Relaxed structures: P63/mcm Ti5Si3(0001) on P-6m2 WC(11-20)

2 cells of Ti5Si3(0001) on 7 of WC(11-20), with [11-20] along [1-10-2]; the film is strained by +3.3% and +0.7% in the plane and −0.7% along its normal. The learned potential PET-MAD placed the film on the substrate, for up to three pairs of terminations. DFT then relaxed up to 6 Å on each side of the interface, with the rest of the substrate held and the rest of the film rigid, and the same atoms of each slab alone.

The interface (56 C, 30 Si, 50 Ti and 56 W atoms), relaxed in r2SCAN+rVV10:
192
Lattice="-5.6658 5.0315 0 -8.4986 -10.0629 0 0 0 35.84" pbc="T T F"
W -8.499 -7.64 6.656
C -12.747 -4.07 6.689
C -9.914 -4.07 6.689
C -7.081 -4.07 6.689
C -4.248 -4.07 6.689
W -11.332 -2.609 6.656
W -8.499 -2.609 6.656
W -5.666 -2.609 6.656
W -2.833 -2.609 6.656
C -7.081 0.961 6.689
C -4.248 0.961 6.689
C -1.415 0.961 6.689
W -5.666 2.423 6.656
W -2.833 2.423 6.656
W -8.498 -10.057 7.953
C -9.916 -6.698 7.984
C -7.083 -6.698 7.984
W -11.331 -5.025 7.953
W -8.498 -5.025 7.953
W -5.665 -5.025 7.953
C -9.916 -1.667 7.984
C -7.083 -1.667 7.984
C -4.25 -1.667 7.984
C -1.417 -1.667 7.984
W -8.498 0.006 7.953
W -5.665 0.006 7.953
W -2.832 0.006 7.953
C -4.25 3.365 7.984
W -11.331 -7.537 9.454
W -8.499 -7.537 9.454
C -12.75 -4.196 9.454
C -9.917 -4.196 9.454
C -7.084 -4.196 9.454
C -4.251 -4.196 9.454
W -11.331 -2.506 9.454
W -8.499 -2.506 9.454
W -5.666 -2.506 9.454
W -2.833 -2.506 9.454
C -7.084 0.836 9.454
C -4.251 0.836 9.454
C -1.418 0.836 9.454
W -5.666 2.526 9.454
C -9.917 -6.712 10.903
C -7.084 -6.712 10.903
W -11.33 -5.032 10.899
W -8.498 -5.032 10.899
W -5.665 -5.032 10.899
C -9.917 -1.68 10.903
C -7.084 -1.681 10.903
C -4.251 -1.681 10.903
C -1.419 -1.68 10.903
W -8.498 0 10.899
W -5.665 0 10.899
W -2.832 0 10.899
C -4.251 3.351 10.903
W -5.665 5.031 10.899
W -8.499 -7.553 12.338
C -12.75 -4.194 12.346
C -9.916 -4.182 12.338
C -7.075 -4.178 12.338
W -11.329 -2.513 12.347
W -2.838 2.508 12.344
C -4.246 -4.183 12.351
W -8.495 -2.507 12.354
W -5.662 -2.508 12.368
W -2.834 -2.515 12.367
C -7.08 0.836 12.359
C -4.25 0.832 12.361
C -1.418 0.831 12.355
W -5.672 2.508 12.355
C -9.922 -6.695 13.768
C -7.071 -6.698 13.764
W -11.334 -5.025 13.795
W -8.502 -5.017 13.768
W -5.661 -5.014 13.783
C -9.913 -1.659 13.799
C -7.069 -1.672 13.825
C -4.248 -1.682 13.849
W -8.496 0.003 13.806
W -5.665 -0.007 13.834
W -2.838 -0.01 13.826
C -7.09 3.343 13.818
C -4.26 3.353 13.786
W -5.664 5.028 13.816
W -11.335 -7.527 15.211
W -8.493 -7.534 15.195
C -7.088 -4.152 15.212
W -11.322 -2.512 15.245
W -5.668 2.496 15.245
C -12.749 -4.188 15.292
C -9.921 -4.176 15.254
C -4.253 -4.187 15.287
W -8.504 -2.498 15.257
W -5.659 -2.514 15.335
W -2.826 -2.538 15.317
C -7.076 0.804 15.304
C -4.264 0.809 15.339
C -1.401 0.844 15.313
C -7.064 -6.535 16.385
C -9.921 -6.545 16.472
C -4.211 3.481 16.483
W -8.482 -5.086 16.586
W -11.313 -5.027 16.745
W -5.697 -5.021 16.651
W -2.809 -0.113 16.677
W -8.524 -0.03 16.702
C -7.061 3.345 16.665
W -5.637 4.931 16.706
C -7.102 -1.727 16.792
C -9.957 -1.558 16.765
W -5.72 -0.079 16.811
C -4.262 -1.738 16.936
Ti -9.956 -8.1 17.645
Ti -4.374 1.993 17.782
Ti -7.097 -7.696 17.89
Ti -8.582 -2.775 17.924
Ti -7.843 2.305 18.294
Ti -5.759 -2.478 18.439
Si -3.903 -0.753 18.808
Si -6.994 -4.728 18.948
Ti -10.169 -0.654 19.082
Si -7.589 -0.493 19.108
Ti -9.461 -5.511 19.276
Si -10.713 -3.267 19.338
Ti -12.733 -4.818 19.381
Si -5.65 3.139 19.564
Si -8.929 -7.993 19.779
Ti -11.503 -7.392 19.812
Ti -1.678 -0.098 20.157
Ti -5.527 0.634 20.238
Ti -8.356 -2.785 20.414
Ti -6.894 -6.872 20.548
Ti -3.828 -1.645 21.52
Si -7.072 2.485 21.523
Si -6.363 -1.601 21.643
Ti -5.908 -4.225 21.67
Si -10.336 -1.522 21.723
Ti -8.387 0.198 21.66
Si -7.892 -9.077 21.767
Si -8.454 -5.08 21.793
Ti -10.938 -4.256 21.785
Si -3.376 1.032 21.818
Ti -4.572 3.425 21.899
Ti -9.914 -7.243 21.971
Ti -5.672 0.629 22.934
Ti -6.996 -6.913 23.042
Ti -8.379 -2.722 22.984
Ti -1.388 -0.247 22.96
Si -9.054 -8.072 24.267
Ti -9.536 -5.473 24.268
Ti -12.678 -4.848 24.269
Si -6.974 -4.571 24.267
Si -10.721 -3.145 24.267
Ti -5.596 -2.333 24.269
Si -3.639 -0.629 24.267
Ti -10.223 -0.478 24.267
Si -7.637 -0.525 24.267
Ti -3.141 2.038 24.267
Ti -8.119 2.074 24.268
Si -5.557 2.976 24.267
Ti -7.031 -6.927 25.542
Ti -8.43 -2.742 25.542
Ti -1.348 -0.226 25.542
Ti -5.614 0.62 25.542
Si -7.839 -9.13 26.794
Ti -9.863 -7.32 26.753
Si -8.464 -5.089 26.8
Ti -10.908 -4.176 26.76
Ti -5.9 -4.173 26.753
Ti -3.825 -1.661 26.76
Si -6.422 -1.583 26.794
Si -10.407 -1.506 26.794
Ti -8.447 0.227 26.753
Si -3.325 1.01 26.794
Si -7.048 2.459 26.8
Ti -4.483 3.374 26.753
Ti -7.019 -6.935 28.222
Ti -8.444 -2.734 28.224
Ti -1.361 -0.218 28.224
Ti -5.603 0.612 28.222
Ti -9.587 -5.504 29.131
Ti -12.658 -4.884 29.145
Ti -5.576 -2.368 29.145
Ti -8.17 2.044 29.131
Si -9.082 -8.045 29.242
Si -6.955 -4.562 29.218
Si -7.665 -0.498 29.242
Ti -10.216 -0.429 29.168
Ti -3.134 2.087 29.168
Si -5.538 2.985 29.218
Si -10.732 -3.198 29.278
Si -3.65 -0.682 29.278

The strained slab of P63/mcm Ti5Si3(0001) alone (30 Si and 50 Ti atoms), relaxed in r2SCAN+rVV10:
80
Lattice="-5.6658 5.0315 0 -8.4986 -10.0629 0 0 0 25.6" pbc="T T F"
Ti -7.087 -6.941 7.136
Ti -8.517 -2.761 7.136
Ti -1.435 -0.246 7.136
Ti -5.671 0.607 7.136
Si -9.151 -8.085 8.229
Si -7.038 -4.597 8.247
Si -3.72 -0.686 8.25
Si -7.734 -0.539 8.229
Si -5.622 2.95 8.248
Si -10.802 -3.201 8.25
Ti -9.542 -5.499 8.542
Ti -12.843 -4.815 8.54
Ti -5.76 -2.3 8.54
Ti -10.314 -0.591 8.508
Ti -3.232 1.924 8.508
Ti -8.126 2.048 8.542
Ti -7.113 -6.963 9.589
Ti -8.495 -2.775 9.59
Ti -1.412 -0.259 9.59
Ti -5.696 0.585 9.589
Ti -9.908 -7.389 10.862
Si -8.558 -5.133 10.94
Ti -10.977 -4.188 10.872
Ti -6.004 -4.221 10.868
Ti -3.895 -1.673 10.872
Si -10.476 -1.526 10.935
Ti -8.492 0.158 10.862
Si -3.393 0.989 10.935
Si -7.142 2.415 10.94
Ti -4.588 3.326 10.868
Si -7.889 -9.18 10.954
Si -6.473 -1.633 10.954
Ti -7.105 -6.957 12.157
Ti -8.502 -2.779 12.157
Ti -1.42 -0.264 12.157
Ti -5.689 0.59 12.157
Si -9.126 -8.106 13.434
Ti -9.608 -5.506 13.436
Ti -12.751 -4.882 13.436
Si -7.046 -4.604 13.435
Si -10.793 -3.178 13.434
Ti -2.526 -2.991 13.436
Ti -5.669 -2.366 13.436
Si -3.711 -0.663 13.434
Si -7.71 -0.559 13.434
Ti -10.296 -0.512 13.434
Ti -3.213 2.004 13.434
Si -5.629 2.943 13.435
Ti -7.103 -6.96 14.709
Ti -8.503 -2.775 14.71
Ti -1.42 -0.259 14.71
Ti -5.687 0.587 14.709
Ti -9.936 -7.354 15.92
Ti -10.98 -4.21 15.927
Ti -5.972 -4.206 15.92
Ti -3.898 -1.694 15.927
Ti -8.519 0.194 15.92
Ti -4.556 3.341 15.92
Si -7.911 -9.163 15.962
Si -8.536 -5.122 15.967
Si -6.495 -1.616 15.962
Si -10.479 -1.539 15.962
Si -3.397 0.976 15.962
Si -7.12 2.425 15.967
Ti -7.092 -6.968 17.39
Ti -8.516 -2.767 17.391
Ti -1.434 -0.251 17.391
Ti -5.675 0.579 17.39
Ti -9.659 -5.537 18.299
Ti -12.731 -4.917 18.312
Ti -2.577 -3.021 18.299
Ti -5.648 -2.401 18.312
Ti -10.289 -0.463 18.335
Ti -3.207 2.053 18.335
Si -9.154 -8.079 18.41
Si -7.027 -4.596 18.386
Si -10.804 -3.231 18.446
Si -3.722 -0.715 18.446
Si -7.738 -0.532 18.41
Si -5.611 2.951 18.386

The interface (56 C, 30 Si, 50 Ti and 56 W atoms), relaxed in r2SCAN+rVV10:
192
Lattice="-5.6658 5.0315 0 -8.4986 -10.0629 0 0 0 38.4" pbc="T T F"
W -8.499 -7.64 7.647
W -11.332 -2.609 7.647
W -8.499 -2.609 7.647
W -5.666 -2.609 7.647
W -2.833 -2.609 7.647
W -5.666 2.423 7.647
W -2.833 2.423 7.647
C -12.747 -4.07 7.679
C -9.914 -4.07 7.679
C -7.081 -4.07 7.679
C -4.248 -4.07 7.679
C -7.081 0.961 7.679
C -4.248 0.961 7.679
C -1.415 0.961 7.679
W -8.498 -10.057 8.944
W -11.331 -5.025 8.944
W -8.498 -5.025 8.944
W -5.665 -5.025 8.944
W -8.498 0.006 8.944
W -5.665 0.006 8.944
W -2.832 0.006 8.944
C -9.916 -6.698 8.975
C -7.083 -6.698 8.975
C -9.916 -1.667 8.975
C -7.083 -1.667 8.975
C -4.25 -1.667 8.975
C -1.417 -1.667 8.975
C -4.25 3.365 8.975
W -11.331 -7.537 10.445
W -8.499 -7.537 10.445
C -12.75 -4.196 10.444
C -9.917 -4.196 10.444
C -7.084 -4.196 10.444
C -4.251 -4.196 10.444
W -11.331 -2.506 10.445
W -8.499 -2.506 10.445
W -5.666 -2.506 10.445
W -2.833 -2.506 10.445
C -7.084 0.836 10.444
C -4.251 0.836 10.444
C -1.418 0.836 10.444
W -5.666 2.526 10.445
C -9.917 -6.712 11.894
C -7.084 -6.712 11.894
W -11.33 -5.032 11.889
W -8.498 -5.032 11.889
W -5.665 -5.032 11.889
C -9.917 -1.68 11.894
C -7.084 -1.681 11.894
C -4.251 -1.681 11.894
C -1.419 -1.68 11.894
W -8.498 0 11.889
W -5.665 0 11.889
W -2.832 0 11.889
C -4.251 3.351 11.894
W -5.665 5.031 11.889
C -12.746 -4.193 13.345
C -9.92 -4.191 13.341
C -7.09 -4.188 13.332
C -4.249 -4.19 13.328
W -5.669 -2.515 13.341
W -2.83 -2.516 13.341
C -7.077 0.844 13.331
C -4.243 0.843 13.34
C -1.414 0.844 13.342
W -8.503 -7.546 13.36
W -11.336 -2.517 13.351
W -8.504 -2.516 13.353
W -5.661 2.515 13.351
W -2.831 2.516 13.363
C -9.915 -6.714 14.83
C -7.098 -6.706 14.816
W -11.335 -5.036 14.796
W -8.511 -5.029 14.786
W -5.673 -5.031 14.759
C -9.914 -1.677 14.808
C -7.095 -1.676 14.806
C -4.242 -1.685 14.783
W -8.501 -0.002 14.768
W -5.663 -0.004 14.769
W -2.828 -0.001 14.79
C -7.078 3.345 14.798
C -4.236 3.349 14.829
W -5.665 5.028 14.786
C -9.923 -4.152 16.246
C -7.113 -4.179 16.218
C -4.243 -4.177 16.204
W -5.665 -2.511 16.238
W -2.826 -2.526 16.246
C -7.082 0.839 16.229
W -8.508 -7.545 16.314
C -12.74 -4.176 16.254
W -11.34 -2.491 16.258
W -8.51 -2.498 16.305
C -4.218 0.799 16.267
C -1.424 0.825 16.271
W -5.65 2.502 16.286
W -2.83 2.494 16.335
C -4.274 -1.642 17.53
W -8.539 -5.031 17.636
W -5.696 -4.995 17.576
W -8.512 -0.01 17.644
W -5.681 -0.039 17.588
C -7.032 3.377 17.588
W -5.638 4.981 17.608
W -11.319 -5.038 17.669
C -9.966 -1.545 17.696
W -2.818 -0.138 17.712
C -9.961 -6.72 17.763
C -7.111 -6.658 17.794
C -7.047 -1.639 17.813
C -4.249 3.332 17.873
Si -11.43 -2.559 18.821
Si -7.743 -2.977 19.026
Ti -5.09 -2.537 19.206
Ti -2.81 2.118 19.243
Ti -6.036 2.483 19.235
Si -9.792 -6.024 19.639
Si -4.615 0.238 19.741
Si -8.467 1.499 19.702
Ti -7.057 -5.366 19.812
Ti -9.928 -0.705 19.829
Si -0.988 0.073 19.808
Ti -12.574 -5.557 19.877
Ti -7.056 -0.509 20.272
Ti -8.204 -7.94 20.438
Ti -9.869 -3.687 20.548
Ti -2.854 -1.217 20.744
Si -7.049 1.94 21.843
Ti -7.027 -3.296 21.862
Si -5.1 -1.546 21.917
Si -1.941 1.053 21.865
Ti -10.869 -6.455 21.994
Si -8.377 -5.559 22.005
Si -12.133 -4.142 22.013
Ti -4.539 1.242 22.027
Ti -5.939 -6.526 22.052
Ti -3.942 -3.955 22.079
Si -9.015 -1.528 22.076
Ti -5.677 4.199 22.089
Ti -8.45 -7.912 23.2
Ti -9.844 -3.734 23.215
Ti -2.771 -1.185 23.225
Ti -7.015 -0.337 23.178
Si -9.898 -6.076 24.513
Ti -7.336 -5.174 24.513
Ti -12.314 -5.137 24.512
Si -7.818 -2.575 24.512
Ti -5.232 -2.622 24.512
Si -11.816 -2.47 24.512
Ti -9.859 -0.767 24.514
Si -0.735 -0.059 24.512
Si -4.734 0.045 24.512
Si -8.482 1.471 24.513
Ti -2.777 1.748 24.514
Ti -5.919 2.373 24.513
Ti -8.441 -7.905 25.784
Ti -9.842 -3.72 25.784
Ti -2.759 -1.204 25.784
Ti -7.025 -0.358 25.784
Ti -10.94 -6.455 27.049
Ti -5.963 -6.483 27.044
Si -8.377 -5.547 27.002
Si -12.133 -4.121 27.009
Ti -3.857 -3.939 27.049
Ti -7.019 -3.304 27.047
Si -5.05 -1.605 27.009
Si -9.051 -1.501 27.002
Si -1.968 1.015 27.002
Ti -4.547 1.064 27.044
Si -6.96 2 27.002
Ti -5.603 4.243 27.047
Ti -8.443 -7.902 28.346
Ti -9.838 -3.72 28.345
Ti -2.756 -1.204 28.345
Ti -7.027 -0.355 28.346
Ti -7.339 -5.162 29.392
Ti -12.313 -5.145 29.416
Ti -5.23 -2.629 29.416
Ti -9.846 -0.761 29.399
Ti -2.764 1.754 29.399
Ti -5.923 2.385 29.392
Si -9.886 -6.07 29.642
Si -7.821 -2.569 29.642
Si -11.816 -2.468 29.649
Si -0.739 -0.053 29.642
Si -4.734 0.047 29.649
Si -8.469 1.477 29.642
Ti -8.443 -7.912 30.789
Ti -9.852 -3.719 30.789
Ti -2.77 -1.203 30.789
Ti -7.027 -0.365 30.789

The strained slab of P63/mcm Ti5Si3(0001) alone (30 Si and 50 Ti atoms), relaxed in r2SCAN+rVV10:
80
Lattice="-5.6658 5.0315 0 -8.4986 -10.0629 0 0 0 25.6" pbc="T T F"
Si -10.013 -6.203 7.136
Si -7.825 -2.73 7.109
Si -11.864 -2.502 7.084
Si -0.743 -0.214 7.109
Si -4.782 0.014 7.085
Si -8.596 1.344 7.137
Ti -7.447 -5.286 7.286
Ti -12.36 -5.191 7.255
Ti -5.277 -2.675 7.255
Ti -9.86 -0.912 7.269
Ti -2.778 1.603 7.269
Ti -6.03 2.262 7.286
Ti -8.496 -8.023 8.188
Ti -9.906 -3.819 8.185
Ti -2.824 -1.303 8.185
Ti -7.08 -0.477 8.188
Ti -6.023 -6.571 9.636
Si -8.483 -5.664 9.635
Si -12.184 -4.198 9.637
Ti -7.078 -3.419 9.65
Si -5.102 -1.682 9.637
Si -9.082 -1.626 9.64
Si -2 0.889 9.64
Ti -4.607 0.976 9.636
Si -7.066 1.883 9.635
Ti -11.017 -6.576 9.651
Ti -3.935 -4.06 9.651
Ti -5.662 4.128 9.65
Ti -8.501 -8 10.888
Ti -9.896 -3.816 10.888
Ti -2.814 -1.3 10.889
Ti -7.085 -0.452 10.888
Si -9.957 -6.176 12.166
Ti -7.394 -5.274 12.167
Ti -12.373 -5.237 12.166
Si -7.876 -2.674 12.166
Ti -5.291 -2.721 12.166
Si -11.875 -2.57 12.166
Ti -9.917 -0.867 12.168
Si -0.794 -0.158 12.166
Si -4.793 -0.054 12.166
Si -8.54 1.372 12.166
Ti -2.835 1.649 12.168
Ti -5.978 2.274 12.167
Ti -8.5 -8.004 13.438
Ti -9.9 -3.819 13.437
Ti -2.818 -1.303 13.437
Ti -7.084 -0.457 13.438
Ti -10.998 -6.555 14.703
Ti -6.022 -6.583 14.698
Si -8.435 -5.647 14.655
Si -12.191 -4.221 14.662
Ti -3.916 -4.039 14.703
Ti -7.078 -3.403 14.7
Si -5.109 -1.705 14.662
Si -9.109 -1.6 14.655
Si -2.027 0.915 14.655
Ti -4.606 0.964 14.698
Si -7.019 1.901 14.655
Ti -5.661 4.144 14.7
Ti -8.502 -8.002 16
Ti -9.897 -3.82 15.998
Ti -2.815 -1.304 15.998
Ti -7.085 -0.455 16
Ti -7.398 -5.261 17.045
Ti -5.981 2.286 17.045
Ti -12.371 -5.244 17.07
Ti -5.289 -2.729 17.07
Ti -9.904 -0.861 17.053
Ti -2.822 1.655 17.053
Si -9.944 -6.169 17.296
Si -7.88 -2.668 17.296
Si -11.875 -2.568 17.302
Si -0.798 -0.153 17.296
Si -4.793 -0.052 17.302
Si -8.528 1.378 17.296
Ti -8.502 -8.011 18.443
Ti -9.911 -3.818 18.443
Ti -2.828 -1.302 18.443
Ti -7.085 -0.464 18.443

The interface (56 C, 30 Si, 50 Ti and 56 W atoms), relaxed in r2SCAN+rVV10:
192
Lattice="-5.6658 5.0315 0 -8.4986 -10.0629 0 0 0 38.4" pbc="T T F"
W -8.499 -7.64 7.567
C -12.747 -4.07 7.6
C -9.914 -4.07 7.6
C -7.081 -4.07 7.6
C -4.248 -4.07 7.6
W -11.332 -2.609 7.567
W -8.499 -2.609 7.567
W -5.666 -2.609 7.567
W -2.833 -2.609 7.567
C -7.081 0.961 7.6
C -4.248 0.961 7.6
C -1.415 0.961 7.6
W -5.666 2.423 7.567
W -2.833 2.423 7.567
W -8.498 -10.057 8.864
C -9.916 -6.698 8.895
C -7.083 -6.698 8.895
W -11.331 -5.025 8.864
W -8.498 -5.025 8.864
W -5.665 -5.025 8.864
C -9.916 -1.667 8.895
C -7.083 -1.667 8.895
C -4.25 -1.667 8.895
C -1.417 -1.667 8.895
W -8.498 0.006 8.864
W -5.665 0.006 8.864
W -2.832 0.006 8.864
C -4.25 3.365 8.895
W -11.331 -7.537 10.365
W -8.499 -7.537 10.365
C -12.75 -4.196 10.365
C -9.917 -4.196 10.365
C -7.084 -4.196 10.365
C -4.251 -4.196 10.365
W -11.331 -2.506 10.365
W -8.499 -2.506 10.365
W -5.666 -2.506 10.365
W -2.833 -2.506 10.365
C -7.084 0.836 10.365
C -4.251 0.836 10.365
C -1.418 0.836 10.365
W -5.666 2.526 10.365
C -9.917 -6.712 11.814
C -7.084 -6.712 11.814
W -11.33 -5.032 11.809
W -8.498 -5.032 11.809
W -5.665 -5.032 11.809
C -9.917 -1.68 11.814
C -7.084 -1.681 11.814
C -4.251 -1.681 11.814
C -1.419 -1.68 11.814
W -8.498 0 11.809
W -5.665 0 11.809
W -2.832 0 11.809
C -4.251 3.351 11.814
W -5.665 5.031 11.809
C -1.416 0.848 13.242
W -11.333 -7.543 13.26
W -8.494 -7.541 13.259
C -12.736 -4.185 13.251
C -9.907 -4.182 13.27
C -7.087 -4.187 13.268
C -4.249 -4.195 13.265
W -11.325 -2.513 13.278
W -8.502 -2.513 13.287
W -5.672 -2.516 13.269
W -2.836 -2.519 13.266
C -7.087 0.838 13.262
C -4.255 0.843 13.252
W -5.67 2.514 13.26
C -9.915 -6.696 14.704
C -7.067 -6.71 14.725
W -14.159 -5.033 14.669
W -11.321 -5.028 14.701
W -8.498 -5.022 14.734
W -5.667 -5.036 14.709
C -7.099 -1.676 14.742
C -4.252 -1.671 14.72
C -1.424 -1.676 14.708
W -8.505 -0.004 14.726
W -5.674 0.003 14.707
W -2.838 0.003 14.678
C -4.251 3.354 14.713
C -9.905 -1.689 14.775
W -8.494 -7.556 16.122
C -12.726 -4.196 16.127
C -1.411 0.849 16.094
C -9.886 -4.209 16.244
C -7.115 -4.217 16.202
C -4.245 -4.186 16.177
W -11.326 -2.529 16.245
W -5.679 -2.497 16.153
W -2.838 -2.492 16.174
C -4.258 0.849 16.157
C -7.092 0.88 16.162
W -5.672 2.519 16.165
W -2.833 2.511 16.172
W -8.502 -2.523 16.289
W -5.665 -5.115 17.523
W -2.781 0.054 17.537
W -5.649 4.983 17.476
C -9.939 -6.758 17.613
W -11.362 -5.092 17.561
C -1.421 -1.592 17.629
W -8.507 0.039 17.634
W -5.681 0.041 17.592
C -7.111 -6.793 17.652
W -8.488 -5.117 17.729
C -7.096 -1.651 17.694
C -4.233 -1.542 17.674
C -4.212 3.342 17.72
C -9.905 -1.634 17.913
Ti -8.573 -7.892 18.779
Ti -5.603 -2.714 18.753
Si -2.924 -2.478 18.831
Si -5.569 2.395 18.777
Ti -2.724 2.373 19.136
Ti -8.562 -2.737 19.331
Ti -11.606 -2.322 19.408
Si -10.292 -4.636 19.732
Si -7.011 -0.773 19.775
Ti -4.346 -0.271 19.847
Si -6.679 -4.772 19.858
Ti -1.406 -0.55 19.851
Ti -9.729 -0.161 19.923
Ti -12.663 -5.789 19.957
Ti -7.119 1.607 20.748
Si -7.867 -8.82 20.893
Ti -8.562 -6.134 20.879
Ti -5.684 -2.657 21.084
Si -10.917 -6.338 22.006
Si -7.835 -3.714 22.117
Ti -10.422 -3.634 22.102
Si -3.709 -3.83 22.23
Ti -8.221 -1.13 22.227
Si -5.672 -0.201 22.167
Ti -9.902 -8.681 22.336
Ti -5.732 -5.45 22.265
Ti -3.231 -1.144 22.297
Ti -4.314 1.995 22.251
Si -6.337 3.775 22.273
Si -7.091 -7.53 22.527
Ti -12.809 -5.035 23.277
Ti -7.131 1.596 23.448
Ti -8.675 -5.822 23.454
Ti -5.78 -2.548 23.474
Si -8.635 -8.251 24.737
Ti -11.051 -7.312 24.737
Si -6.555 -4.749 24.737
Si -10.553 -4.645 24.737
Ti -8.596 -2.942 24.739
Ti -11.738 -2.317 24.738
Si -3.471 -2.129 24.737
Si -7.218 -0.704 24.737
Ti -1.514 -0.426 24.739
Ti -9.635 0.235 24.737
Ti -4.656 0.199 24.738
Si -5.138 2.798 24.737
Ti -8.578 -5.895 26.003
Ti -12.844 -5.049 26.01
Ti -5.762 -2.533 26.01
Ti -7.162 1.652 26.003
Si -7.134 -7.703 27.244
Si -10.845 -6.297 27.245
Si -3.762 -3.782 27.245
Si -7.798 -3.698 27.235
Si -5.718 -0.156 27.244
Si -6.382 3.849 27.235
Ti -9.684 -8.64 27.259
Ti -5.757 -5.476 27.27
Ti -10.375 -3.628 27.266
Ti -8.268 -1.093 27.259
Ti -3.293 -1.112 27.266
Ti -4.34 2.071 27.27
Ti -12.842 -5.049 28.527
Ti -5.76 -2.534 28.527
Ti -8.583 -5.886 28.693
Ti -7.167 1.661 28.693
Ti -11.075 -7.338 29.625
Ti -8.596 -2.903 29.595
Ti -11.713 -2.31 29.598
Ti -1.514 -0.387 29.595
Ti -9.658 0.21 29.625
Ti -4.631 0.206 29.598
Si -8.618 -8.271 29.797
Si -6.545 -4.719 29.829
Si -10.581 -4.629 29.849
Si -3.499 -2.113 29.849
Si -7.202 -0.724 29.797
Si -5.128 2.829 29.829
Ti -12.861 -5.042 30.965
Ti -5.779 -2.526 30.965

The strained slab of P63/mcm Ti5Si3(0001) alone (30 Si and 50 Ti atoms), relaxed in r2SCAN+rVV10:
80
Lattice="-5.6658 5.0315 0 -8.4986 -10.0629 0 0 0 25.6" pbc="T T F"
Ti -8.791 -5.926 6.54
Ti -6.037 -2.65 6.551
Si -8.877 -8.32 7.65
Si -6.718 -4.885 7.62
Si -3.697 -2.192 7.627
Si -10.735 -4.708 7.652
Si -7.45 -0.838 7.695
Si -5.306 2.667 7.775
Ti -11.24 -7.319 7.906
Ti -4.18 -4.87 7.923
Ti -8.688 -3.131 7.905
Ti -1.675 -0.555 7.889
Ti -4.927 0.091 7.939
Ti -6.292 -7.419 7.956
Ti -13.042 -5.123 8.814
Ti -7.383 1.537 8.829
Ti -8.764 -5.992 8.994
Ti -5.965 -2.656 8.992
Ti -9.875 -8.735 10.234
Ti -5.967 -5.572 10.24
Ti -10.577 -3.736 10.245
Ti -3.481 -1.225 10.229
Si -6.54 3.748 10.242
Si -7.331 -7.844 10.313
Si -11.089 -6.377 10.302
Si -3.969 -3.878 10.311
Si -7.991 -3.779 10.339
Ti -8.474 -1.19 10.258
Si -5.932 -0.275 10.303
Ti -4.537 1.947 10.294
Ti -8.784 -6.003 11.531
Ti -13.063 -5.152 11.531
Ti -5.96 -2.628 11.53
Ti -7.352 1.566 11.53
Si -8.838 -8.351 12.806
Ti -11.254 -7.412 12.806
Ti -4.172 -4.897 12.806
Si -6.757 -4.85 12.806
Si -10.756 -4.746 12.805
Ti -8.799 -3.042 12.807
Ti -11.941 -2.418 12.807
Si -3.674 -2.23 12.805
Si -7.421 -0.804 12.806
Ti -1.716 -0.527 12.807
Ti -4.859 0.098 12.807
Si -5.341 2.698 12.806
Ti -8.781 -5.995 14.072
Ti -13.047 -5.149 14.079
Ti -5.965 -2.633 14.079
Ti -7.364 1.552 14.072
Ti -9.887 -8.741 15.328
Si -7.337 -7.803 15.313
Si -11.047 -6.398 15.313
Ti -5.96 -5.577 15.338
Si -3.965 -3.882 15.313
Si -8.001 -3.799 15.304
Ti -10.578 -3.729 15.334
Ti -8.47 -1.194 15.328
Ti -3.496 -1.213 15.334
Si -5.92 -0.256 15.313
Ti -4.543 1.97 15.338
Si -6.585 3.748 15.304
Ti -13.045 -5.15 16.596
Ti -5.963 -2.634 16.596
Ti -8.786 -5.987 16.762
Ti -7.37 1.56 16.762
Ti -11.277 -7.438 17.694
Ti -4.195 -4.922 17.694
Ti -8.799 -3.004 17.664
Ti -11.916 -2.41 17.667
Ti -1.717 -0.488 17.664
Ti -4.833 0.105 17.667
Si -8.821 -8.371 17.866
Si -6.748 -4.819 17.898
Si -10.784 -4.729 17.917
Si -3.702 -2.214 17.917
Si -7.405 -0.824 17.866
Si -5.331 2.728 17.898
Ti -13.064 -5.143 19.033
Ti -5.981 -2.627 19.033
